Relaxed crystal structures

Mg2SnSiN4 (I-42m), relaxed in r2SCAN:
{"group": "I-42m", "cell": {"a": 4.51, "c": 9.476}, "sites": [["Mg", "4d", 0, 0.5, 0.25], ["Sn", "2a", 0, 0, 0], ["Si", "2b", 0, 0, 0.5], ["N", "8i", 0.2194, 0.2194, 0.3864]]}

SnSiTe3 (P-31m), relaxed in r2SCAN:
{"group": "P-31m", "cell": {"a": 7.151, "c": 7.464}, "sites": [["Sn", "2c", "1/3", "2/3", 0], ["Si", "2e", 0, 0, 0.1558], ["Te", "6k", 0.333, 0, 0.2641]]}

SnSiTe3 (P21/c), relaxed in r2SCAN:
{"group": "P2_1/c", "cell": {"a": 7.731, "b": 12.76, "c": 7.624, "beta": 98.84}, "sites": [["Sn", "4e", 0.637, 0.4616, 0.2803], ["Si", "4e", 0.1936, 0.2733, 0.3335], ["Te", "4e", 0.4687, 0.168, 0.3722], ["Te", "4e", 0.2686, 0.4667, 0.3293], ["Te", "4e", -0.021, 0.2533, 0.5506]]}
